Relaxed structures from a DFT study of these cases:
- a Ga dangling bond (backed by three N) with Ge in place of the Ga near the interface of Al2SiO5 on GaN(0001)
- a Ga dangling bond (backed by three N) near the interface of Al2SiO5 on GaN(0001)

They can include metastable forms and reference structures, such as a clean host or a free molecule. Learned potentials proposed many of the starting structures, and made any amorphous part.

A periodic cell (Al30Ga74GeH3N75O76Si15, charge +2), relaxed in HSE06:
274
Lattice="11.4785 0 0 -0.4415 11.47 0 0.5053 -0.5656 23.5528" pbc="T T T"
N 3.579 0.928 0.044
N 4.962 6.282 -0.001
N 0.46 1.667 0.078
N 2.689 3.967 0.102
N 8.065 5.555 0.102
N 10.274 7.85 0.087
N 7.23 8.603 0.082
N 0.986 10.14 0.062
N 9.372 10.871 0.102
Ga 8.45 0.727 0.499
Ga 5.377 1.493 0.495
Ga 7.564 3.733 0.549
Ga 3.628 7.536 0.539
Ga 10.677 3.009 0.647
Ga 4.5 4.516 0.585
Ga 1.413 5.303 0.634
Ga 9.866 6.009 0.623
Ga 6.684 6.823 0.642
Ga 5.842 9.837 0.572
Ga 2.809 10.56 0.596
Ga 2.236 2.197 0.694
Ga 0.579 8.335 0.666
Ga 8.931 9.083 0.743
Ga -0.34 11.384 0.727
N 8.462 0.694 2.496
N 5.388 1.45 2.487
N 7.589 3.746 2.528
N 3.606 7.566 2.548
N 5.838 9.885 2.548
N 2.284 2.198 2.624
N 10.68 2.987 2.603
N 4.501 4.503 2.564
N 1.418 5.301 2.595
N 9.816 6.047 2.592
N 6.713 6.814 2.608
N 0.551 8.338 2.609
N 2.748 10.623 2.568
N 8.937 9.105 2.669
N -0.356 11.384 2.654
Ga 6.703 0.195 3.165
Ga 3.636 0.932 3.191
Ga 0.52 1.712 3.242
Ga 8.901 2.477 3.167
Ga 5.823 3.233 3.157
Ga 2.742 4.003 3.189
Ga 11.135 4.773 3.211
Ga 8.036 5.528 3.182
Ga 4.932 6.291 3.169
Ga 1.876 7.066 3.232
Ga 10.267 7.82 3.236
Ga 7.143 8.598 3.207
Ga 4.068 9.344 3.172
Ga 0.997 10.12 3.232
Ga 9.34 10.907 3.225
N 6.706 0.193 5.141
N 8.914 2.476 5.136
N 5.822 3.24 5.129
N 4.934 6.298 5.142
N 3.62 0.94 5.161
N 0.529 1.71 5.199
N 2.733 3.999 5.159
N 11.132 4.77 5.171
N 8.038 5.532 5.159
N 1.857 7.071 5.192
N 10.257 7.838 5.21
N 7.145 8.602 5.188
N 4.06 9.358 5.151
N 0.981 10.127 5.195
N 9.353 10.9 5.198
Ga 11.577 -0.072 5.801
Ga 8.462 0.712 5.77
Ga 5.376 1.469 5.769
Ga 2.304 2.221 5.8
Ga 10.677 2.988 5.777
Ga 7.582 3.742 5.757
Ga 4.497 4.516 5.763
Ga 1.423 5.277 5.786
Ga 9.806 6.036 5.768
Ga 6.691 6.798 5.752
Ga 3.633 7.575 5.787
Ga 0.554 8.351 5.817
Ga 8.913 9.108 5.769
Ga 5.808 9.883 5.771
Ga 2.749 10.631 5.808
N 8.474 0.714 7.742
N 5.367 1.475 7.728
N 10.682 2.991 7.739
N 7.585 3.744 7.724
N 4.49 4.522 7.727
N 1.422 5.284 7.744
N 9.816 6.05 7.743
N 6.687 6.803 7.733
N 3.629 7.573 7.745
N 11.568 -0.074 7.789
N 2.297 2.217 7.781
N 0.549 8.369 7.806
N 8.912 9.11 7.814
N 5.804 9.885 7.754
N 2.735 10.627 7.786
Ga 6.693 0.218 8.333
Ga 8.032 5.532 8.3
Ga 10.275 7.816 8.293
Ga 7.098 8.583 8.274
Ga 9.352 10.934 8.304
Ga 3.627 0.937 8.403
Ga 0.52 1.725 8.38
Ga 8.925 2.5 8.366
Ga 5.804 3.26 8.357
Ga 2.741 4.016 8.386
Ga 11.149 4.764 8.354
Ga 4.917 6.283 8.395
Ga 1.881 7.055 8.381
Ga 4.041 9.334 8.417
Ga 0.986 10.158 8.458
N 8.057 5.55 10.231
N 6.697 0.24 10.26
N 0.485 1.707 10.347
N 8.944 2.493 10.334
N 5.799 3.282 10.309
N 11.146 4.785 10.309
N 1.859 7.065 10.314
N 3.627 0.926 10.379
N 2.722 4.023 10.361
N 4.927 6.277 10.362
N 10.215 7.886 10.417
N 7.17 8.592 10.353
N 4.061 9.297 10.374
N 9.298 10.853 10.415
N 0.965 10.19 10.473
Ge 8.882 9.101 10.584
Ga 5.383 1.492 10.941
Ga 2.277 2.222 10.887
Ga 7.578 3.788 10.86
Ga 9.792 6.004 10.883
Ga 6.696 6.728 10.909
Ga 5.782 9.94 10.914
Ga 8.389 0.758 10.976
Ga 10.693 3.021 10.989
Ga 1.417 5.31 10.979
Ga 0.616 8.363 10.964
Ga 11.529 -0.031 11.066
Ga 4.476 4.514 11.058
Ga 3.613 7.526 11.124
Ga 2.809 10.611 11.114
O 5.964 10.383 12.61
O 2.219 2.091 12.74
O 7.576 3.822 12.705
O 9.792 5.686 12.71
O 6.889 6.423 12.681
O 1.012 8.188 12.728
O 8.341 1.066 12.828
O 5.459 1.819 12.798
O 11.085 0.377 12.878
O 11.096 3.16 12.879
O 4.151 4.146 12.918
O 1.168 5.446 12.866
O 3.561 7.032 12.879
O 3.269 10.405 12.868
Al 7.113 2.254 13.431
Al 0.61 1.784 13.53
Al 11.127 4.826 13.52
Al 8.204 5.405 13.532
Al 3.856 2.224 13.602
Al 2.173 6.603 13.814
O 8.185 9.977 13.796
Al 9.505 0.14 13.862
Si 6.487 10.046 14.057
Si 0.563 8.788 14.157
Al 6.371 7.017 14.299
O 10.476 8.832 14.281
Si 2.866 10.769 14.373
Si 4.293 4.733 14.457
O 1.334 10.164 14.459
O 3.444 0.868 14.611
O 8.143 7.011 14.629
O 5.956 8.627 14.568
O 5.59 5.56 14.816
Al 8.864 8.603 14.827
O 8.835 4.456 14.86
O 1.145 7.505 15.046
O 7.163 2.404 15.093
O 4.116 3.219 15.131
O 2.974 5.484 15.111
O 6.606 -0.331 15.162
O 0.777 1.716 15.194
O 11.227 5.237 15.282
O 9.706 0.712 15.432
O 3.601 10.276 15.808
Si 9.804 4.739 16.051
O 8.62 9.343 16.317
Al 0.122 6.747 16.442
Al 1.144 0.899 16.609
Si 6.743 2.429 16.594
Al 5.245 11.062 16.634
O 5.386 1.489 16.817
Al 3.751 2.379 16.759
O 10.122 3.364 16.881
O 0.835 10.643 16.887
Al 9.532 1.298 17.001
O 1.742 3.524 17.018
Al 2.774 5.021 17.003
O 9.722 6.104 16.961
O 6.632 3.876 17.236
O 2.777 1.005 17.299
O 11.18 8.22 17.273
O 1.48 6.2 17.429
Al 2.708 10.643 17.37
O 7.836 1.606 17.547
O 4.038 3.871 17.738
O 3.905 6.587 17.705
O 6.721 6.762 17.736
Al 11.701 3.251 17.764
Si 8.185 9.705 17.781
O 6.572 10.12 17.752
O 11.332 1.391 17.895
Si 0.432 9.447 17.927
O 9.416 -0.292 18.203
Al 8.441 6.71 18.226
O 2.054 9.051 18.153
O 4.262 10.787 18.181
Si 5.333 6.885 18.53
Al 2.443 7.332 18.46
Al 5.585 4.078 18.609
O 8.512 8.433 18.721
O 11.309 4.11 19.217
Al 5.474 10.048 19.212
O 11.274 10.176 19.183
Al 10.782 0.129 19.262
O 8.827 5.308 19.282
O 4.987 8.297 19.263
Al 7.548 1.718 19.411
O 9.159 2.549 19.51
O 6.199 2.8 19.648
O 5.391 5.578 19.561
Si 9.752 4.095 19.704
O 7.121 0.056 19.966
O 2.07 6.971 20.058
O 10.687 0.892 20.906
O 5.352 10.015 21.076
O 1.736 -0.372 21.322
O 1.41 2.573 21.332
O 10.11 3.827 21.33
O 2.317 4.731 21.326
O 9.384 7.299 21.326
O 7.645 1.953 21.366
O 4.602 2.619 21.428
O 6.346 7.49 21.373
O 2.92 9.041 21.392
O 8.034 9.828 21.36
Al 9.427 2.141 21.534
Si 6.231 2.927 21.526
O 6.683 4.47 21.516
Al 5.658 5.869 21.522
O 0.301 6.042 21.5
Si 2.401 6.361 21.506
O 4.042 6.68 21.52
O 0.22 8.657 21.48
Si 6.757 10.785 21.483
Al 0.457 4.239 21.587
Al 4.602 8.437 21.553
Al 7.922 8.12 21.74
Al 0.827 0.994 21.772
Al 3.043 3.212 21.806
Si 1.511 9.594 21.836
Si 10.869 7.322 21.881
H 4.031 0.364 22.578
H 8.532 5.005 22.636
H 9.883 10.221 22.638
N 7.174 -0.35 23.262
N 9.458 1.932 23.439
N 6.307 2.69 23.434
N 2.309 6.528 23.389
N 11.684 4.178 23.535
N 4.624 8.743 23.517

A periodic cell (Al30Ga74GeH3N75O76Si15, charge +1, net moment 1 μB), relaxed in HSE06:
274
Lattice="11.4785 0 0 -0.4415 11.47 0 0.5053 -0.5656 23.5528" pbc="T T T"
N 3.578 0.925 0.046
N 0.46 1.664 0.076
N 2.689 3.965 0.105
N 8.066 5.552 0.096
N 10.274 7.847 0.084
N 7.228 8.601 0.073
N 0.986 10.138 0.059
N 9.371 10.871 0.095
Ga 8.45 0.726 0.5
Ga 5.377 1.492 0.501
Ga 3.628 7.535 0.546
Ga 7.565 3.732 0.553
Ga 4.501 4.514 0.59
Ga 1.413 5.3 0.642
Ga 9.865 6.008 0.627
Ga 6.684 6.821 0.641
Ga 5.84 9.834 0.573
Ga 2.808 10.558 0.603
Ga 2.235 2.194 0.701
Ga 10.677 3.005 0.654
Ga 0.579 8.333 0.669
Ga 8.929 9.082 0.739
Ga -0.341 11.381 0.729
N 8.461 0.691 2.49
N 5.388 1.446 2.488
N 7.59 3.743 2.527
N 3.607 7.564 2.549
N 5.838 9.883 2.542
N 2.284 2.195 2.627
N 10.68 2.983 2.604
N 4.502 4.5 2.565
N 1.418 5.298 2.598
N 9.815 6.042 2.588
N 6.713 6.81 2.601
N 0.552 8.335 2.605
N 2.748 10.62 2.569
N -0.354 11.381 2.65
N 8.938 9.102 2.658
Ga 6.705 0.19 3.172
Ga 3.636 0.927 3.199
Ga 8.901 2.471 3.176
Ga 5.824 3.23 3.164
Ga 2.742 4 3.198
Ga 11.133 4.77 3.22
Ga 8.036 5.527 3.19
Ga 4.935 6.29 3.178
Ga 1.875 7.065 3.241
Ga 10.266 7.818 3.239
Ga 7.145 8.595 3.21
Ga 4.071 9.342 3.181
Ga 0.995 10.117 3.242
Ga 9.34 10.903 3.228
Ga 0.519 1.705 3.252
N 6.709 0.186 5.142
N 8.914 2.469 5.139
N 5.824 3.234 5.13
N 4.937 6.295 5.144
N 3.622 0.935 5.163
N 0.529 1.703 5.203
N 2.734 3.994 5.162
N 11.132 4.767 5.173
N 8.039 5.53 5.158
N 1.857 7.069 5.193
N 10.258 7.833 5.193
N 7.146 8.598 5.172
N 4.063 9.355 5.153
N 0.979 10.123 5.198
N 9.354 10.897 5.182
Ga 11.567 -0.082 5.821
Ga 8.47 0.699 5.787
Ga 5.381 1.461 5.777
Ga 2.303 2.215 5.808
Ga 10.677 2.984 5.785
Ga 7.586 3.74 5.765
Ga 4.501 4.513 5.77
Ga 1.423 5.275 5.794
Ga 9.808 6.043 5.782
Ga 6.697 6.804 5.769
Ga 3.633 7.572 5.795
Ga 0.544 8.346 5.832
Ga 8.915 9.104 5.781
Ga 5.818 9.872 5.787
Ga 2.748 10.624 5.817
N 8.483 0.697 7.747
N 5.37 1.468 7.73
N 10.684 2.988 7.741
N 7.589 3.739 7.725
N 4.493 4.518 7.729
N 1.423 5.279 7.746
N 9.819 6.055 7.744
N 6.694 6.809 7.736
N 3.63 7.568 7.747
N 11.558 -0.086 7.797
N 2.296 2.21 7.784
N 0.542 8.362 7.805
N 8.917 9.104 7.754
N 5.817 9.873 7.758
N 2.737 10.62 7.789
Ga 6.701 0.207 8.34
Ga 8.037 5.534 8.305
Ga 7.146 8.59 8.336
Ga 3.629 0.929 8.406
Ga 0.514 1.711 8.384
Ga 8.926 2.485 8.369
Ga 5.808 3.254 8.36
Ga 2.742 4.011 8.389
Ga 11.144 4.767 8.355
Ga 4.928 6.286 8.397
Ga 1.876 7.058 8.384
Ga 10.248 7.84 8.356
Ga 4.054 9.33 8.421
Ga 9.341 10.884 8.376
Ga 0.981 10.148 8.465
N 8.06 5.546 10.235
N 6.699 0.233 10.267
N 8.943 2.491 10.334
N 5.801 3.273 10.311
N 11.15 4.776 10.309
N 1.867 7.061 10.317
N 7.185 8.59 10.334
N 3.627 0.921 10.38
N 0.487 1.701 10.351
N 2.726 4.014 10.361
N 4.931 6.271 10.361
N 10.23 7.872 10.374
N 4.064 9.296 10.377
N 9.293 10.839 10.396
N 0.965 10.18 10.482
Ga 5.388 1.479 10.94
Ga 2.276 2.213 10.885
Ga 7.582 3.789 10.856
Ga 9.804 6.025 10.866
Ga 6.705 6.757 10.894
Ga 5.812 9.91 10.901
Ga 11.497 -0.046 11.048
Ga 8.412 0.736 10.962
Ga 10.691 3.016 10.98
Ga 4.483 4.511 11.049
Ga 1.42 5.305 10.967
Ga 0.59 8.344 10.954
Ge 8.887 9.077 11.017
Ga 3.618 7.524 11.116
Ga 2.807 10.6 11.11
O 5.965 10.352 12.61
O 2.217 2.091 12.743
O 7.569 3.822 12.703
O 9.787 5.68 12.704
O 6.869 6.418 12.674
O 0.998 8.18 12.736
O 8.333 1.069 12.825
O 5.45 1.817 12.799
O 11.075 0.377 12.882
O 11.093 3.159 12.879
O 4.148 4.151 12.914
O 1.17 5.449 12.861
O 3.56 7.046 12.881
O 3.268 10.426 12.874
Al 7.105 2.255 13.422
Al 0.604 1.779 13.519
Al 11.128 4.828 13.501
Al 8.194 5.412 13.514
Al 3.852 2.23 13.601
Al 2.157 6.628 13.796
Al 9.496 0.156 13.864
O 8.159 10.015 13.873
Si 6.463 10.052 14.072
Si 0.55 8.797 14.16
Al 6.36 7.025 14.286
O 10.469 8.849 14.319
Si 4.279 4.747 14.447
Si 2.856 10.782 14.374
O 1.324 10.174 14.454
O 3.437 0.881 14.628
O 8.134 7.024 14.617
O 5.947 8.631 14.598
O 5.572 5.575 14.819
Al 8.847 8.616 14.835
O 8.788 4.469 14.868
O 7.134 2.398 15.09
O 4.097 3.234 15.131
O 2.96 5.499 15.103
O 1.133 7.515 15.055
O 6.552 -0.317 15.163
O 0.765 1.708 15.188
O 11.206 5.235 15.271
O 9.696 0.719 15.441
O 3.575 10.279 15.817
Si 9.781 4.742 16.037
Al 0.109 6.743 16.439
O 8.629 9.311 16.355
Al 5.651 -0.395 16.638
Al 1.11 0.861 16.59
Si 6.707 2.429 16.588
O 5.346 1.499 16.824
Al 3.689 2.388 16.751
O 10.11 3.357 16.857
O 0.808 10.611 16.883
Al 9.507 1.318 17
O 1.756 3.512 16.982
Al 2.775 5.028 16.982
O 9.711 6.101 16.958
O 6.611 3.876 17.234
O 2.737 0.991 17.3
O 11.171 8.189 17.321
O 1.473 6.189 17.423
Al 2.684 10.637 17.376
O 7.805 1.606 17.541
Al 11.704 3.241 17.716
O 4.018 3.873 17.743
O 3.898 6.592 17.701
O 6.716 6.76 17.744
Si 8.169 9.703 17.8
O 6.557 10.123 17.758
O 11.318 1.386 17.88
Si 0.415 9.433 17.944
O 9.393 -0.287 18.216
Al 8.437 6.712 18.229
O 2.04 9.047 18.169
O 4.24 10.787 18.19
Si 5.325 6.884 18.531
Al 2.43 7.323 18.457
Al 5.565 4.074 18.607
O 8.487 8.433 18.753
O 11.31 4.101 19.167
Al 5.459 10.047 19.212
O 11.26 10.184 19.189
Al 10.768 0.139 19.255
O 8.833 5.304 19.279
O 4.978 8.295 19.265
Al 7.54 1.722 19.406
O 9.16 2.543 19.488
O 5.378 5.576 19.56
O 6.193 2.805 19.651
Si 9.764 4.087 19.679
O 7.106 0.065 19.974
O 2.067 6.96 20.057
O 10.687 0.895 20.903
O 5.346 10.012 21.076
O 1.735 -0.375 21.321
O 1.412 2.571 21.334
O 10.129 3.818 21.305
O 2.317 4.728 21.332
O 9.384 7.299 21.323
O 7.652 1.967 21.359
O 4.602 2.619 21.43
O 6.343 7.488 21.369
O 2.917 9.035 21.387
O 8.028 9.829 21.356
Al 9.431 2.142 21.533
Si 6.232 2.93 21.526
O 6.682 4.473 21.515
Al 5.655 5.869 21.523
O 0.297 6.036 21.497
Si 2.401 6.358 21.508
O 4.04 6.678 21.519
O 0.222 8.651 21.476
Si 6.75 10.785 21.483
Al 0.461 4.235 21.604
Al 4.599 8.434 21.554
Al 7.92 8.121 21.732
Al 0.826 0.992 21.771
Al 3.044 3.209 21.812
Si 1.511 9.591 21.836
Si 10.869 7.318 21.88
H 4.029 0.362 22.58
H 8.532 5.002 22.63
H 9.884 10.222 22.631
N 7.171 -0.349 23.259
N 9.46 1.932 23.436
N 6.308 2.689 23.433
N 2.308 6.525 23.388
N 11.684 4.174 23.539
N 5.465 5.715 23.549
N 4.622 8.741 23.514

A periodic cell (Al30Ga74GeH3N75O76Si15), relaxed in HSE06:
274
Lattice="11.4785 0 0 -0.4415 11.47 0 0.5053 -0.5656 23.5528" pbc="T T T"
N 3.585 0.928 0.04
N 0.467 1.666 0.067
N 2.695 3.966 0.1
N 8.073 5.554 0.085
N 10.282 7.849 0.076
N 7.235 8.604 0.057
N 0.994 10.139 0.052
N 9.379 10.874 0.084
Ga 8.457 0.729 0.496
Ga 5.383 1.496 0.499
Ga 7.572 3.734 0.549
Ga 3.636 7.538 0.543
Ga 4.508 4.517 0.588
Ga 1.42 5.302 0.64
Ga 9.871 6.009 0.624
Ga 6.692 6.825 0.633
Ga 5.847 9.835 0.567
Ga 2.816 10.559 0.6
Ga 2.241 2.195 0.698
Ga 10.684 3.005 0.651
Ga 0.586 8.335 0.665
Ga 8.934 9.084 0.73
Ga -0.334 11.383 0.723
N 8.469 0.693 2.48
N 5.396 1.448 2.481
N 7.598 3.744 2.518
N 3.615 7.565 2.54
N 5.846 9.884 2.531
N 2.292 2.196 2.621
N 10.688 2.983 2.596
N 4.51 4.502 2.558
N 1.427 5.299 2.59
N 9.824 6.043 2.578
N 6.722 6.812 2.588
N 0.562 8.336 2.596
N 8.946 9.103 2.644
N 2.757 10.621 2.561
N -0.346 11.382 2.64
Ga 6.714 0.19 3.17
Ga 3.645 0.928 3.199
Ga 8.909 2.471 3.175
Ga 5.833 3.231 3.164
Ga 2.751 4.001 3.199
Ga 11.141 4.771 3.219
Ga 8.044 5.528 3.187
Ga 4.945 6.292 3.177
Ga 1.884 7.067 3.24
Ga 10.274 7.82 3.235
Ga 7.154 8.596 3.207
Ga 4.08 9.343 3.181
Ga 1.004 10.118 3.241
Ga 9.349 10.902 3.225
Ga 0.527 1.704 3.253
N 6.719 0.186 5.131
N 8.923 2.469 5.131
N 5.834 3.234 5.124
N 8.048 5.53 5.146
N 4.947 6.296 5.136
N 4.074 9.355 5.146
N 3.631 0.935 5.157
N 0.538 1.701 5.197
N 2.744 3.994 5.157
N 11.142 4.766 5.165
N 1.868 7.069 5.185
N 10.268 7.833 5.179
N 7.156 8.598 5.157
N 0.989 10.124 5.188
N 9.364 10.897 5.169
Ga 11.574 -0.085 5.827
Ga 8.481 0.695 5.791
Ga 5.393 1.459 5.777
Ga 2.312 2.213 5.81
Ga 10.686 2.983 5.787
Ga 7.597 3.741 5.765
Ga 4.511 4.514 5.771
Ga 1.432 5.276 5.795
Ga 9.817 6.045 5.782
Ga 6.709 6.807 5.772
Ga 3.643 7.573 5.797
Ga 0.552 8.346 5.833
Ga 8.925 9.104 5.789
Ga 5.832 9.87 5.792
Ga 2.757 10.622 5.82
N 8.493 0.694 7.737
N 5.381 1.466 7.726
N 10.695 2.985 7.737
N 7.599 3.738 7.719
N 4.503 4.518 7.725
N 1.434 5.28 7.742
N 9.829 6.052 7.728
N 6.707 6.809 7.725
N 3.642 7.569 7.743
N 8.931 9.102 7.735
N 5.831 9.871 7.747
N 11.568 -0.09 7.79
N 2.305 2.209 7.779
N 0.557 8.362 7.79
N 2.749 10.618 7.785
Ga 6.716 0.201 8.342
Ga 8.049 5.538 8.305
Ga 3.64 0.927 8.407
Ga 0.521 1.702 8.387
Ga 8.934 2.478 8.368
Ga 5.82 3.253 8.359
Ga 2.752 4.01 8.388
Ga 11.149 4.768 8.354
Ga 4.945 6.289 8.396
Ga 1.884 7.064 8.386
Ga 10.257 7.843 8.381
Ga 7.171 8.592 8.371
Ga 4.073 9.332 8.425
Ga 9.346 10.869 8.415
Ga 0.989 10.143 8.468
N 8.07 5.546 10.231
N 6.71 0.231 10.266
N 8.948 2.495 10.329
N 5.811 3.269 10.307
N 11.162 4.766 10.305
N 1.887 7.061 10.319
N 10.267 7.847 10.333
N 7.192 8.585 10.318
N 3.638 0.92 10.377
N 0.501 1.698 10.351
N 2.738 4.011 10.357
N 4.942 6.267 10.355
N 4.077 9.301 10.378
N 9.303 10.849 10.377
N 0.978 10.176 10.482
Ga 7.595 3.793 10.849
Ga 9.822 6.044 10.849
Ga 8.443 0.717 10.947
Ga 5.402 1.471 10.934
Ga 2.285 2.209 10.882
Ga 6.725 6.785 10.88
Ga 0.575 8.332 10.944
Ga 5.854 9.888 10.895
Ga 11.478 -0.061 11.033
Ga 10.699 3.012 10.969
Ga 4.498 4.513 11.039
Ga 1.429 5.306 10.953
Ga 3.635 7.526 11.106
Ga 2.816 10.596 11.105
Ge 8.915 9.041 11.273
O 5.981 10.342 12.611
O 2.228 2.092 12.743
O 7.572 3.822 12.698
O 9.788 5.672 12.693
O 6.845 6.401 12.665
O 0.982 8.183 12.748
O 8.339 1.075 12.82
O 5.452 1.821 12.796
O 11.08 0.381 12.886
O 11.102 3.162 12.876
O 4.153 4.159 12.909
O 1.177 5.457 12.853
O 3.563 7.064 12.879
O 3.276 10.452 12.878
Al 7.111 2.256 13.411
Al 0.608 1.778 13.507
Al 11.134 4.834 13.482
Al 8.189 5.423 13.496
Al 3.859 2.24 13.597
Al 2.148 6.656 13.778
Al 9.498 0.168 13.864
O 8.132 10.069 13.985
Si 6.447 10.066 14.088
Si 0.547 8.814 14.17
Al 6.353 7.037 14.266
Si 4.274 4.764 14.437
O 10.48 8.87 14.408
Si 2.857 10.8 14.375
O 1.326 10.194 14.45
O 3.445 0.899 14.644
O 8.127 7.037 14.596
O 5.937 8.638 14.613
O 5.558 5.596 14.826
Al 8.834 8.629 14.835
O 8.755 4.486 14.873
O 7.119 2.395 15.084
O 4.091 3.252 15.127
O 2.95 5.512 15.093
O 1.142 7.532 15.067
O 6.49 -0.298 15.162
O 0.772 1.712 15.181
O 11.192 5.245 15.258
O 9.71 0.736 15.445
O 3.554 10.286 15.83
Si 9.766 4.756 16.022
Al 0.104 6.751 16.43
O 8.63 9.239 16.401
Al 5.618 -0.379 16.641
Al 1.084 0.837 16.57
Si 6.684 2.433 16.579
Al 3.647 2.397 16.736
O 5.319 1.513 16.833
O 10.103 3.365 16.839
O 0.785 10.592 16.883
Al 9.493 1.338 16.994
O 1.766 3.511 16.955
Al 2.777 5.038 16.958
O 9.703 6.109 16.953
O 6.601 3.88 17.229
O 2.707 0.986 17.299
O 1.47 6.184 17.414
O 11.172 8.163 17.375
Al 2.666 10.639 17.382
O 7.788 1.61 17.534
Al 11.706 3.241 17.68
O 4.005 3.879 17.741
O 3.895 6.603 17.696
O 6.715 6.766 17.749
Si 8.156 9.695 17.819
O 6.546 10.128 17.763
O 11.307 1.388 17.866
Si 0.406 9.427 17.963
O 9.38 -0.287 18.218
Al 8.437 6.725 18.227
O 2.034 9.052 18.184
O 4.223 10.795 18.201
Al 2.42 7.321 18.449
Si 5.322 6.888 18.529
Al 5.553 4.074 18.599
O 8.46 8.437 18.801
O 11.316 4.098 19.135
Al 10.758 0.15 19.244
Al 5.45 10.05 19.21
O 11.253 10.196 19.198
O 8.842 5.309 19.273
O 4.973 8.297 19.271
Al 7.54 1.73 19.397
O 9.164 2.545 19.467
O 6.194 2.813 19.647
O 5.371 5.577 19.556
Si 9.774 4.088 19.657
O 7.103 0.078 19.976
O 2.071 6.957 20.052
O 10.69 0.902 20.896
O 5.35 10.016 21.073
O 1.741 -0.373 21.316
O 7.662 1.983 21.349
O 1.42 2.571 21.328
O 10.144 3.817 21.285
O 2.323 4.728 21.328
O 9.392 7.302 21.318
O 4.608 2.622 21.425
O 6.349 7.49 21.359
O 2.923 9.038 21.378
O 8.033 9.839 21.351
Al 9.439 2.148 21.527
Si 6.239 2.937 21.52
O 6.688 4.48 21.508
Al 5.659 5.873 21.518
O 0.301 6.034 21.49
Si 2.408 6.359 21.504
O 4.044 6.68 21.513
Al 4.604 8.435 21.543
O 0.231 8.65 21.468
Si 6.753 10.791 21.479
Al 0.468 4.236 21.603
Al 7.926 8.127 21.713
Al 0.831 0.993 21.764
Al 3.05 3.21 21.809
Si 1.518 9.592 21.831
Si 10.876 7.319 21.875
H 4.037 0.365 22.574
H 8.54 5.003 22.619
H 9.89 10.227 22.62
N 7.176 -0.343 23.252
N 9.468 1.936 23.427
N 6.314 2.692 23.424
N 2.314 6.527 23.381
N 11.691 4.175 23.532
N 5.471 5.718 23.541
N 4.628 8.743 23.504
